Relaxed surfaces of GaRhO3 (R-3)

Miller indices refer to the conventional cell with roughly a = 5.1 Å, c = 13.6 Å. A slab's termination, or an adsorbate's site, needn't be the most stable one. Unless it was free, the lattice is the bulk crystal's, which may come from another functional.

A (0001) slab (6 Ga, 18 O and 6 Rh atoms), relaxed in r2SCAN:
30
Lattice="5.0808 0 0 -2.5404 4.4001 0 0 0 27.3312" pbc="T T F"
Ga 0 0 7.894
O 1.795 0.06 7.911
O 4.131 1.524 7.911
O 1.695 2.816 7.911
Rh 0 2.933 8.98
Rh 2.54 1.467 9.15
O 0.781 1.56 10.272
O -1.58 2.944 10.272
O 0.799 4.297 10.272
Ga 0 0 11.088
Ga 0 2.933 11.7
O -0.75 1.341 12.486
O 1.754 3.08 12.486
O -1.004 4.379 12.486
Rh 2.54 1.467 13.498
Rh 0 0 13.833
O 3.29 0.126 14.845
O 1.004 1.488 14.845
O 3.327 2.787 14.845
Ga 0 2.933 15.631
Ga 2.54 1.467 16.243
O -0.799 1.57 17.059
O 1.58 2.923 17.059
O -0.781 4.307 17.059
Rh 0 0 18.182
Rh 0 2.933 18.351
O 0.746 1.406 19.42
Ga 2.54 1.467 19.438
O -1.695 3.051 19.42
O 0.95 4.343 19.42
